Relaxed structures from a DFT study of interstitial H near the interface of nitrided SiO2 on the polar faces of 4H-SiC

They can include metastable forms and reference structures, such as a clean host or a free molecule. Learned potentials proposed many of the starting structures, and made any amorphous part.

A periodic cell (C83H4N13O62Si122, charge +1), relaxed in r2SCAN:
284
Lattice="11.0972 0 0 -0.4268 11.089 0 -0.4669 -0.38 26.8402" pbc="T T T"
C 7.993 0.679 0.561
C 2.035 2.054 0.699
C 3.284 7.294 0.718
C 0.199 7.938 0.681
C 10.126 2.929 0.794
C 6.331 6.517 0.798
N 5.008 1.371 0.92
C 1.213 5.054 0.856
N 8.373 8.776 0.892
N 5.406 9.558 0.875
N 2.449 10.241 0.938
N 10.546 10.964 0.895
N 7.095 3.603 0.967
N 4.195 4.28 0.979
N 9.246 5.818 1.002
Si 9.735 1.124 1.323
Si 5.023 7.854 1.314
Si 1.989 8.547 1.345
Si 10.045 9.281 1.301
Si 7.104 9.992 1.274
Si 1.58 0.318 1.361
Si 6.682 1.896 1.355
Si 3.762 2.583 1.368
Si 0.765 3.327 1.42
Si 8.775 4.13 1.435
Si 2.943 5.511 1.43
Si 8.049 7.07 1.421
Si 4.139 10.751 1.367
Si 5.842 4.769 1.456
Si -0.161 6.244 1.468
C 1.578 0.377 3.248
C 9.684 1.129 3.219
C 6.711 1.851 3.243
C 4.99 7.771 3.217
C 1.986 8.497 3.237
C 10.125 9.235 3.212
C 7.128 10.022 3.195
C 3.712 2.587 3.26
C 0.746 3.33 3.286
C 8.831 4.083 3.299
C 5.855 4.822 3.313
C 2.88 5.561 3.295
C -0.12 6.284 3.316
C 7.98 7.052 3.288
C 4.14 10.73 3.252
Si 6.275 0.136 3.883
Si 3.286 0.866 3.895
Si 0.301 1.603 3.887
Si 8.407 2.349 3.893
Si 5.426 3.083 3.905
Si 2.453 3.826 3.914
Si 10.547 4.558 3.923
Si 7.557 5.323 3.93
Si 4.58 6.058 3.914
Si 1.589 6.784 3.912
Si 9.69 7.535 3.912
Si 6.699 8.293 3.873
Si 3.706 9.005 3.874
Si 0.719 9.738 3.879
Si 8.837 10.482 3.853
C 6.275 0.136 5.783
C 3.289 0.872 5.788
C 0.3 1.607 5.777
C 8.412 2.35 5.785
C 5.431 3.091 5.791
C 2.446 3.833 5.796
C 10.548 4.568 5.801
C 7.557 5.323 5.807
C 4.578 6.061 5.798
C 1.586 6.79 5.801
C 9.688 7.536 5.796
C 6.695 8.28 5.777
C 3.708 9.003 5.778
C 0.725 9.736 5.775
C 8.836 10.478 5.757
Si 1.58 0.37 6.399
Si 9.69 1.109 6.394
Si 6.707 1.858 6.417
Si 3.726 2.6 6.411
Si 0.735 3.336 6.408
Si 8.834 4.083 6.409
Si 5.851 4.822 6.424
Si 2.874 5.562 6.418
Si -0.129 6.303 6.413
Si 7.979 7.048 6.423
Si 4.993 7.783 6.421
Si 2.005 8.513 6.424
Si 10.116 9.257 6.414
Si 7.128 9.997 6.408
Si 4.14 10.729 6.413
C 1.582 0.367 8.28
C 9.69 1.106 8.274
C 6.707 1.864 8.306
C 3.731 2.607 8.29
C 0.735 3.341 8.289
C 8.828 4.092 8.282
C 5.848 4.824 8.313
C 2.876 5.565 8.298
C -0.134 6.311 8.291
C 7.981 7.047 8.316
C 4.992 7.779 8.313
C 2.004 8.514 8.323
C 10.118 9.261 8.309
C 7.127 9.996 8.303
C 4.139 10.73 8.309
Si -0.118 -0.105 8.935
Si 7.987 0.631 8.932
Si 4.996 1.37 8.934
Si 2.032 2.083 8.885
Si 10.094 2.841 8.867
Si 7.131 3.596 8.935
Si 4.144 4.331 8.949
Si 1.162 5.099 8.894
Si 9.268 5.809 8.937
Si 6.273 6.55 8.947
Si 8.411 8.774 8.944
Si 5.42 9.499 8.945
Si 3.287 7.283 8.957
Si 0.291 8.024 8.955
Si 2.429 10.239 8.952
C 2.04 2.075 10.746
C 10.087 2.841 10.717
C -0.111 -0.097 10.845
C 7.989 0.637 10.83
C 4.991 1.374 10.828
C 7.139 3.603 10.83
C 1.162 5.115 10.758
C 9.273 5.81 10.844
C 6.277 6.552 10.847
C 8.412 8.782 10.842
C 5.414 9.492 10.847
C 4.147 4.335 10.862
C 3.278 7.278 10.867
C 0.279 8.024 10.869
C 2.424 10.237 10.865
Si 0.731 3.342 11.154
Si 9.71 1.148 11.433
Si 6.7 1.876 11.432
Si 8.867 4.072 11.435
Si 1.588 0.401 11.498
Si 3.7 2.604 11.456
Si 5.87 4.829 11.482
Si 2.842 5.549 11.491
Si -0.12 6.286 11.504
Si 7.99 7.053 11.453
Si 4.986 7.761 11.492
Si 1.984 8.506 11.489
Si 10.113 9.281 11.486
Si 7.118 10.005 11.458
Si 4.141 10.737 11.456
C 0.735 3.338 12.879
C 9.726 1.178 13.333
C 6.685 1.889 13.303
C 7.996 7.064 13.329
C 4.139 10.73 13.347
C 3.682 2.614 13.364
C 8.908 4.062 13.352
C 5.912 4.839 13.406
C 2.822 5.516 13.433
C 4.966 7.737 13.417
C 1.967 8.506 13.379
C 10.101 9.31 13.408
C 7.109 10.017 13.351
C 1.588 0.426 13.489
C -0.124 6.268 13.481
Si 6.255 0.169 13.946
Si 0.358 1.847 13.9
Si 8.408 2.374 13.903
Si 2.213 3.744 13.892
Si -0.368 4.39 13.909
Si 7.68 5.335 13.949
Si 3.688 9.007 13.921
Si 8.803 10.565 13.947
Si 3.329 0.893 14.006
Si 5.415 3.125 13.962
Si 4.55 5.978 14.039
Si 9.666 7.584 14.003
Si 6.694 8.273 13.983
Si 1.582 6.762 14.098
Si 0.705 9.764 14.063
C 0.737 3.299 15.202
O 8.387 2.229 15.545
H 6.699 8.268 15.466
O 3.503 9.018 15.547
O 3.628 0.958 15.642
O 8.046 5.438 15.565
O 8.562 10.76 15.59
N 6.307 0.423 15.703
N 5.34 3.086 15.718
O 4.538 5.702 15.684
N 9.491 7.76 15.744
N 0.711 9.476 15.818
N 1.695 6.879 15.885
Si 7.933 0.794 16.166
Si 5.046 1.464 16.291
H 0.721 3.273 16.29
Si 2.144 8.543 16.287
Si 9.082 6.256 16.496
Si 4.991 4.479 16.655
O 10.499 5.457 16.743
Si -0.621 8.803 16.712
Si 0.719 6.324 17.209
O 6.208 5.05 17.559
O 7.98 0.973 17.747
O 0.071 7.739 17.749
O 3.92 3.995 17.814
O 2.571 8.67 17.817
O 4.907 1.566 17.921
O 8.384 6.476 17.947
O 9.731 9.688 17.872
Si 6.887 6.162 18.468
O 6.071 7.548 18.549
O 1.328 5.803 18.639
O 0.515 0.568 18.722
Si 4.037 2.677 18.749
O 2.571 2.114 19.083
O 6.338 10.157 19.126
Si 7.748 0.332 19.182
Si 10.137 10.515 19.197
H 9.922 7.111 19.406
Si 2.667 9.004 19.37
Si 1.843 0.801 19.623
Si 5.742 8.726 19.6
O 2.354 10.575 19.583
O 9.203 0.03 19.791
O 4.178 8.817 19.865
O 7 5.52 19.96
Si 0.886 6.58 20.043
O 7.233 1.514 20.171
O 4.724 2.969 20.201
O 10.367 6.725 20.166
O 1.73 7.969 20.169
O -0.299 9.832 20.544
O 8.831 3.631 20.797
O 6.406 8.325 21.013
Si 7.767 4.817 21.138
O 1.374 0.943 21.183
Si 7.947 2.359 21.316
O 1.234 5.739 21.386
Si 5.121 2.793 21.737
O 6.699 3.518 21.78
Si 0.272 10.686 21.826
O 7.864 10.138 22.145
O 5.572 1.334 22.242
O 8.259 5.82 22.255
Si 6.668 9.094 22.396
O 8.567 1.595 22.552
O 4.033 3.361 22.741
O 1.361 9.92 22.742
O 10.623 0.017 22.841
O 5.39 9.911 22.947
Si 1.229 5.828 22.991
Si 9.055 0.114 23.073
Si 5.355 0.275 23.47
O 1.763 4.403 23.53
O 2.252 6.97 23.494
O 7.132 7.999 23.45
Si 7.577 6.473 23.578
O 3.785 0.261 23.737
O -0.194 6.124 23.692
O 6.267 5.537 23.758
Si 3.114 3.721 24.046
Si 2.113 10.394 24.104
O 8.636 -0.154 24.615
O 4.553 7.308 24.668
O 6.187 0.748 24.78
O 8.577 6.486 24.808
Si 2.964 7.565 24.804
O 4.05 4.706 24.907
Si 5.184 5.84 24.915
O 2.678 9.13 24.902
O 2.634 2.511 24.986
O 1.568 0.136 25.076
Si 10.085 6.023 25.091
O -0.05 2.128 25.198
O 8.306 2.261 25.307
O 9.95 4.432 25.43
Si 7.638 0.768 25.54
Si 1.433 1.639 25.666
Si 9.736 2.871 25.818
O 2.491 6.775 26.139
O -0.331 7.126 26.103
O 6.081 5.881 26.238
H 0.789 4.686 26.605

A periodic cell (C83H4N13O62Si122, charge +1), relaxed in r2SCAN:
284
Lattice="11.0972 0 0 -0.4268 11.089 0 -0.4669 -0.38 26.8402" pbc="T T T"
C 7.988 0.702 0.551
C 2.03 2.056 0.72
C 3.294 7.287 0.704
C 0.216 7.947 0.689
C 10.134 2.939 0.798
C 6.347 6.513 0.762
N 5.009 1.376 0.927
C 1.22 5.056 0.867
N 8.379 8.785 0.889
N 5.41 9.564 0.869
N 2.454 10.248 0.943
N 10.547 10.97 0.899
N 7.099 3.606 0.973
N 4.197 4.283 0.975
N 9.256 5.823 1.006
Si 9.733 1.134 1.312
Si 5.034 7.852 1.288
Si 1.999 8.55 1.337
Si 10.05 9.287 1.296
Si 7.107 10.005 1.258
Si 1.58 0.321 1.366
Si 6.683 1.902 1.357
Si 3.762 2.587 1.367
Si 0.768 3.331 1.43
Si 8.78 4.135 1.433
Si 5.846 4.775 1.44
Si 2.949 5.513 1.431
Si 8.055 7.075 1.408
Si 4.143 10.756 1.365
Si -0.153 6.248 1.469
C 9.687 1.133 3.216
C 6.713 1.856 3.247
C 4.999 7.772 3.203
C 1.997 8.496 3.233
C 10.13 9.237 3.211
C 7.133 10.027 3.188
C 1.582 0.376 3.254
C 3.716 2.59 3.263
C 0.749 3.333 3.296
C 8.835 4.087 3.301
C 5.86 4.827 3.305
C 2.886 5.562 3.298
C -0.115 6.286 3.32
C 7.985 7.056 3.282
C 4.146 10.732 3.252
Si 8.842 10.486 3.846
Si 6.28 0.139 3.88
Si 3.291 0.868 3.893
Si 0.303 1.603 3.886
Si 8.411 2.352 3.89
Si 5.43 3.088 3.901
Si 2.457 3.827 3.915
Si 10.551 4.56 3.924
Si 7.561 5.327 3.923
Si 4.587 6.061 3.907
Si 1.595 6.785 3.909
Si 9.694 7.537 3.906
Si 6.704 8.296 3.862
Si 3.715 9.005 3.865
Si 0.726 9.737 3.875
C 6.279 0.137 5.783
C 3.294 0.872 5.789
C 0.303 1.606 5.78
C 8.415 2.35 5.785
C 5.435 3.092 5.792
C 2.451 3.833 5.8
C 10.552 4.568 5.804
C 7.561 5.323 5.805
C 4.584 6.062 5.796
C 1.591 6.79 5.801
C 9.692 7.536 5.795
C 6.699 8.282 5.772
C 3.715 9.003 5.775
C 0.73 9.735 5.775
C 8.84 10.479 5.755
Si 1.585 0.37 6.396
Si 9.693 1.109 6.392
Si 6.71 1.859 6.414
Si 3.731 2.599 6.41
Si 0.739 3.334 6.407
Si 8.836 4.083 6.405
Si 5.855 4.823 6.42
Si 2.879 5.562 6.414
Si -0.125 6.303 6.409
Si 7.982 7.049 6.415
Si 4.998 7.783 6.415
Si 2.011 8.512 6.419
Si 10.12 9.257 6.408
Si 7.132 9.998 6.403
Si 4.145 10.728 6.41
C 1.587 0.366 8.281
C 9.692 1.105 8.275
C 6.709 1.863 8.309
C 3.736 2.604 8.293
C 0.738 3.337 8.293
C 8.83 4.089 8.282
C 5.85 4.822 8.313
C 2.88 5.563 8.297
C -0.131 6.309 8.29
C 7.983 7.045 8.313
C 4.995 7.778 8.312
C 2.009 8.512 8.322
C 10.121 9.261 8.307
C 7.13 9.995 8.302
C 4.143 10.728 8.312
Si -0.114 -0.104 8.93
Si 7.989 0.63 8.931
Si 5 1.367 8.937
Si 2.037 2.081 8.886
Si 10.096 2.839 8.867
Si 7.133 3.593 8.934
Si 4.147 4.328 8.946
Si 1.166 5.095 8.889
Si 9.269 5.805 8.929
Si 6.275 6.547 8.942
Si 0.295 8.023 8.946
Si 8.414 8.773 8.935
Si 5.423 9.496 8.944
Si 2.433 10.236 8.95
Si 3.291 7.28 8.953
C 10.088 2.838 10.722
C -0.107 -0.095 10.841
C 7.99 0.635 10.835
C 4.994 1.368 10.838
C 2.047 2.072 10.752
C 7.139 3.599 10.835
C 1.167 5.108 10.756
C 9.272 5.802 10.838
C 6.277 6.546 10.844
C 8.415 8.78 10.835
C 4.148 4.33 10.862
C 3.282 7.273 10.868
C 0.282 8.02 10.863
C 5.416 9.486 10.851
C 2.426 10.232 10.868
Si 0.734 3.336 11.155
Si 9.71 1.145 11.436
Si 6.702 1.874 11.443
Si 8.865 4.064 11.439
Si 7.991 7.05 11.436
Si 1.592 0.4 11.494
Si 3.707 2.602 11.463
Si 5.866 4.824 11.479
Si 2.847 5.543 11.488
Si -0.121 6.278 11.48
Si 4.989 7.754 11.493
Si 1.988 8.498 11.482
Si 10.118 9.283 11.467
Si 7.122 10.002 11.454
Si 4.143 10.729 11.461
C 0.737 3.331 12.884
C 9.728 1.172 13.343
C 6.686 1.885 13.318
C 7.999 7.06 13.309
C 7.114 10.012 13.349
C 3.69 2.615 13.38
C 8.9 4.051 13.369
C 5.904 4.834 13.402
C 2.825 5.508 13.439
C -0.131 6.255 13.449
C 4.971 7.725 13.425
C 1.97 8.491 13.382
C 10.113 9.313 13.387
C 4.138 10.715 13.358
C 1.595 0.424 13.496
Si 6.257 0.162 13.949
Si 0.358 1.842 13.905
Si 8.407 2.356 13.935
Si 2.216 3.738 13.898
Si -0.377 4.382 13.901
Si 7.659 5.332 13.926
Si 9.678 7.583 13.945
Si 3.693 8.989 13.93
Si 8.807 10.556 13.943
Si 3.338 0.892 14.012
Si 5.425 3.128 13.995
Si 6.7 8.268 13.976
Si 0.718 9.759 14.044
Si 4.554 5.966 14.063
Si 1.563 6.736 14.064
C 0.735 3.31 15.207
O 7.945 5.463 15.55
H 6.72 8.259 15.46
O 3.643 0.965 15.642
O 8.4 2.171 15.579
O 3.492 8.948 15.565
O 8.582 10.713 15.601
N 6.306 0.4 15.698
O 4.544 5.682 15.71
N 9.52 7.782 15.681
N 5.382 3.102 15.762
N 0.725 9.455 15.814
N 1.602 6.82 15.873
Si 7.928 0.735 16.201
Si 5.063 1.462 16.301
H 0.717 3.273 16.298
Si 2.127 8.466 16.27
Si 8.959 6.338 16.441
Si 10.419 8.881 16.629
Si 5.016 4.494 16.736
O 10.338 5.465 16.736
Si 0.633 6.193 17.148
O 6.133 5.172 17.716
O -0.031 7.692 17.723
O 7.91 0.832 17.783
O 3.92 3.937 17.843
O 8.212 6.809 17.765
O 2.499 8.458 17.822
O 4.905 1.515 17.921
O 9.824 9.709 17.875
Si 6.866 6.349 18.536
O 1.166 5.668 18.601
H 0.272 8.006 18.612
O 5.929 7.662 18.717
Si 4.002 2.592 18.762
O 0.247 0.717 18.878
O 2.509 2.005 18.975
Si 7.575 0.368 19.285
O 5.973 10.328 19.337
Si 9.987 10.532 19.264
Si 2.443 8.888 19.363
O 2.039 10.443 19.399
Si 1.703 0.782 19.606
O 8.951 -0.28 19.797
Si 5.504 8.821 19.767
O 7.447 5.806 19.935
O 1.277 7.859 19.968
O 3.898 8.729 20.004
O 7.385 1.721 20.138
O 10.162 6.147 20.128
Si 0.69 6.295 20.069
O 4.62 2.802 20.229
O -0.389 9.849 20.579
Si 8.793 5.483 20.769
O 8.918 3.86 20.862
O 1.413 0.891 21.206
O 6.179 8.443 21.171
Si 7.899 2.685 21.349
O 1.28 5.667 21.412
Si 5.121 2.611 21.753
O 6.54 3.385 21.904
Si 0.207 10.696 21.866
O 5.444 1.069 22.159
O 8.58 6.121 22.222
O 7.599 10.399 22.163
O 8.633 1.812 22.497
Si 6.594 9.196 22.528
O 10.517 0.048 22.802
O 3.977 3.115 22.758
O 1.268 9.905 22.799
Si 8.953 0.31 23.02
Si 1.321 5.784 23.04
O 5.312 9.815 23.281
Si 5.28 0.247 23.549
Si 7.735 6.592 23.502
O 2.365 6.934 23.454
O 7.334 8.142 23.451
O 1.842 4.37 23.574
O 6.409 5.68 23.67
O -0.091 6.127 23.723
O 3.714 0.238 23.857
Si 3.196 3.65 24.06
Si 2.045 10.36 24.165
O 8.595 -0.009 24.578
O 4.613 7.31 24.685
O 6.132 0.888 24.787
O 4.212 4.67 24.79
Si 5.311 5.85 24.837
O 8.65 6.531 24.808
Si 3.021 7.532 24.803
O 2.603 9.068 24.929
O 1.504 0.125 25.125
O 2.657 2.519 25.078
Si 10.138 6.046 25.099
O -0.047 2.153 25.206
O 8.28 2.359 25.341
O 9.994 4.462 25.449
Si 7.594 0.867 25.526
Si 1.425 1.645 25.69
Si 9.741 2.906 25.822
O 2.546 6.707 26.121
O -0.273 7.141 26.115
O 6.144 5.862 26.212
H 0.799 4.68 26.617

A periodic cell (C83H4N13O62Si122, charge +1), relaxed in r2SCAN:
284
Lattice="11.0972 0 0 -0.4268 11.089 0 -0.4669 -0.38 26.8402" pbc="T T T"
C 7.982 0.695 0.549
C 2.023 2.061 0.705
C 3.283 7.291 0.691
C 0.206 7.951 0.706
C 10.122 2.934 0.801
C 6.332 6.52 0.752
N 5.002 1.378 0.921
C 1.208 5.059 0.864
N 8.372 8.786 0.889
N 5.402 9.565 0.866
N 2.447 10.25 0.938
N 10.54 10.97 0.899
N 7.093 3.609 0.969
N 4.19 4.286 0.966
N 9.249 5.827 1.006
Si 9.725 1.131 1.316
Si 5.022 7.855 1.289
Si 1.992 8.553 1.337
Si 10.042 9.29 1.306
Si 7.1 10.004 1.262
Si 1.574 0.325 1.361
Si 6.677 1.903 1.353
Si 3.755 2.59 1.361
Si 0.759 3.332 1.426
Si 8.772 4.136 1.436
Si 5.839 4.777 1.434
Si 2.94 5.516 1.424
Si 8.045 7.077 1.405
Si 4.136 10.759 1.363
Si -0.161 6.251 1.48
C 1.576 0.38 3.25
C 9.68 1.133 3.218
C 6.708 1.857 3.243
C 4.99 7.774 3.202
C 1.991 8.498 3.232
C 10.122 9.24 3.216
C 7.126 10.028 3.189
C 4.14 10.734 3.25
C 3.71 2.592 3.257
C 0.743 3.334 3.292
C 8.829 4.089 3.301
C 5.853 4.83 3.3
C 2.88 5.565 3.292
C -0.122 6.287 3.325
C 7.976 7.056 3.279
Si 6.274 0.14 3.88
Si 3.285 0.871 3.892
Si 0.298 1.604 3.887
Si 8.405 2.353 3.892
Si 5.424 3.09 3.898
Si 2.451 3.829 3.913
Si 10.545 4.56 3.927
Si 7.554 5.329 3.924
Si 4.58 6.063 3.906
Si 1.59 6.787 3.911
Si 9.686 7.539 3.91
Si 6.697 8.297 3.863
Si 3.708 9.008 3.867
Si 0.72 9.74 3.876
Si 8.834 10.487 3.851
C 6.275 0.138 5.783
C 3.289 0.874 5.788
C 0.299 1.607 5.78
C 8.411 2.351 5.786
C 5.431 3.094 5.789
C 2.446 3.835 5.797
C 10.548 4.569 5.806
C 7.556 5.325 5.805
C 4.579 6.063 5.794
C 1.587 6.791 5.801
C 9.687 7.537 5.796
C 6.694 8.283 5.773
C 3.71 9.005 5.776
C 0.726 9.737 5.775
C 8.835 10.48 5.758
Si 1.581 0.371 6.399
Si 9.689 1.11 6.395
Si 6.706 1.86 6.415
Si 3.727 2.601 6.41
Si 0.735 3.335 6.409
Si 8.832 4.084 6.408
Si 5.851 4.824 6.421
Si 2.875 5.563 6.416
Si -0.128 6.304 6.412
Si 7.978 7.05 6.419
Si 4.994 7.784 6.418
Si 2.007 8.514 6.422
Si 10.117 9.258 6.412
Si 7.128 9.999 6.407
Si 4.141 10.73 6.412
C 1.585 0.366 8.282
C 9.691 1.106 8.277
C 6.707 1.864 8.308
C 3.733 2.605 8.292
C 0.737 3.338 8.293
C 8.828 4.09 8.283
C 5.848 4.823 8.313
C 2.878 5.564 8.298
C -0.132 6.31 8.292
C 7.981 7.046 8.315
C 4.993 7.779 8.313
C 2.006 8.513 8.324
C 10.12 9.261 8.309
C 7.128 9.996 8.304
C 4.14 10.729 8.312
Si -0.116 -0.104 8.935
Si 7.987 0.63 8.934
Si 4.998 1.368 8.938
Si 2.035 2.08 8.889
Si 10.094 2.84 8.869
Si 7.132 3.594 8.936
Si 4.145 4.328 8.948
Si 1.164 5.096 8.892
Si 9.268 5.807 8.933
Si 6.273 6.548 8.945
Si 8.413 8.774 8.941
Si 5.421 9.497 8.947
Si 3.289 7.281 8.957
Si 0.293 8.024 8.952
Si 2.431 10.237 8.954
C 10.088 2.838 10.722
C -0.107 -0.096 10.847
C 7.991 0.635 10.836
C 4.995 1.369 10.838
C 2.047 2.07 10.754
C 7.14 3.6 10.835
C 1.167 5.109 10.758
C 9.274 5.804 10.841
C 6.277 6.548 10.846
C 8.416 8.78 10.841
C 4.149 4.33 10.862
C 3.281 7.274 10.87
C 0.282 8.021 10.868
C 5.417 9.488 10.852
C 2.427 10.232 10.872
Si 0.735 3.336 11.156
Si 9.711 1.146 11.44
Si 6.702 1.875 11.444
Si 8.868 4.067 11.44
Si 7.991 7.05 11.443
Si 1.592 0.396 11.504
Si 3.707 2.601 11.464
Si 5.868 4.824 11.48
Si 2.848 5.543 11.491
Si -0.118 6.279 11.49
Si 4.989 7.756 11.495
Si 1.988 8.5 11.492
Si 10.119 9.282 11.481
Si 7.122 10.002 11.46
Si 4.144 10.731 11.465
C 0.74 3.329 12.883
C 9.73 1.173 13.343
C 6.689 1.887 13.318
C 8 7.059 13.317
C 3.692 2.613 13.38
C 8.906 4.056 13.368
C 5.907 4.835 13.403
C 2.83 5.506 13.438
C 4.972 7.728 13.425
C 1.972 8.493 13.388
C 10.112 9.311 13.402
C 7.115 10.012 13.354
C 4.143 10.719 13.362
C 1.595 0.417 13.507
C -0.123 6.256 13.46
Si 0.362 1.839 13.907
Si 8.412 2.363 13.929
Si 2.219 3.736 13.897
Si -0.367 4.381 13.905
Si 7.664 5.331 13.932
Si 3.693 8.994 13.934
Si 6.261 0.164 13.955
Si 3.338 0.891 14.018
Si 5.426 3.129 13.99
Si 9.677 7.582 13.964
Si 6.701 8.269 13.981
Si 8.808 10.559 13.954
Si 4.557 5.97 14.057
Si 1.577 6.739 14.078
Si 0.714 9.75 14.076
C 0.743 3.299 15.205
H 6.715 8.258 15.465
O 3.647 0.972 15.648
O 8.398 2.202 15.572
O 7.956 5.45 15.565
O 3.501 8.967 15.566
O 8.568 10.74 15.598
N 6.313 0.414 15.708
O 4.559 5.696 15.707
N 9.508 7.755 15.698
N 5.381 3.109 15.758
N 0.725 9.428 15.84
N 1.656 6.818 15.876
Si 7.938 0.765 16.198
Si 5.067 1.469 16.302
H 0.727 3.267 16.294
Si 2.144 8.471 16.288
Si 9.033 6.277 16.425
Si 5.019 4.5 16.721
O 10.412 5.415 16.702
Si -0.624 8.767 16.714
Si 0.65 6.256 17.158
O 6.152 5.184 17.696
O 7.956 0.897 17.78
O 3.942 3.959 17.849
O 0.003 7.647 17.765
O 2.553 8.481 17.831
O 4.92 1.53 17.924
O 8.373 6.629 17.864
O 9.739 9.649 17.862
Si 6.902 6.331 18.514
O 1.171 5.665 18.624
O 6.089 7.719 18.634
O 0.38 0.596 18.764
Si 4.032 2.614 18.767
O 2.547 2.03 19.015
H 9.651 6.652 19.137
Si 10.057 10.479 19.21
Si 7.683 0.422 19.285
O 6.109 10.358 19.336
Si 2.553 8.908 19.366
O 2.193 10.47 19.477
Si 1.768 0.761 19.59
Si 5.633 8.848 19.716
O 9.084 -0.154 19.812
O 4.043 8.744 19.939
O 7.376 5.805 19.976
O 10.037 6.315 19.991
Si 0.774 6.443 20.003
O 7.445 1.767 20.148
O 1.526 7.864 20.119
O 4.687 2.851 20.217
O -0.337 9.787 20.538
Si 8.686 5.495 20.839
O 8.946 3.911 20.918
O 6.306 8.425 21.117
O 1.365 0.892 21.166
Si 7.938 2.69 21.386
O 0.971 5.707 21.406
Si 5.151 2.63 21.747
Si 0.216 10.665 21.822
O 6.58 3.392 21.939
O 5.462 1.085 22.139
O 8.595 6.206 22.248
O 7.584 10.443 22.151
O 8.698 1.827 22.517
Si 6.605 9.213 22.488
O 3.989 3.12 22.735
O 10.523 -0.018 22.774
O 1.293 9.913 22.765
Si 8.98 0.305 23.021
Si 1.232 5.797 23.02
O 5.273 9.799 23.174
O 2.287 6.942 23.427
Si 5.281 0.232 23.509
O 1.83 4.378 23.452
Si 7.716 6.647 23.543
O 7.331 8.196 23.472
O 6.398 5.721 23.656
O 3.721 0.248 23.842
O -0.143 6.107 23.774
Si 3.167 3.669 24.006
Si 2.043 10.375 24.14
O 8.628 -0.017 24.579
O 4.565 7.32 24.616
O 4.176 4.694 24.743
O 6.149 0.823 24.758
Si 5.274 5.873 24.811
Si 2.974 7.536 24.77
O 8.615 6.553 24.85
O 2.577 9.075 24.909
O 2.612 2.559 25.037
O 1.501 0.145 25.094
Si 10.095 6.04 25.148
O -0.072 2.157 25.199
O 8.257 2.341 25.342
Si 7.599 0.837 25.522
O 9.937 4.454 25.466
Si 1.409 1.659 25.672
Si 9.714 2.893 25.828
O 2.536 6.714 26.104
O -0.293 7.139 26.137
O 6.095 5.891 26.191
H 0.784 4.685 26.613
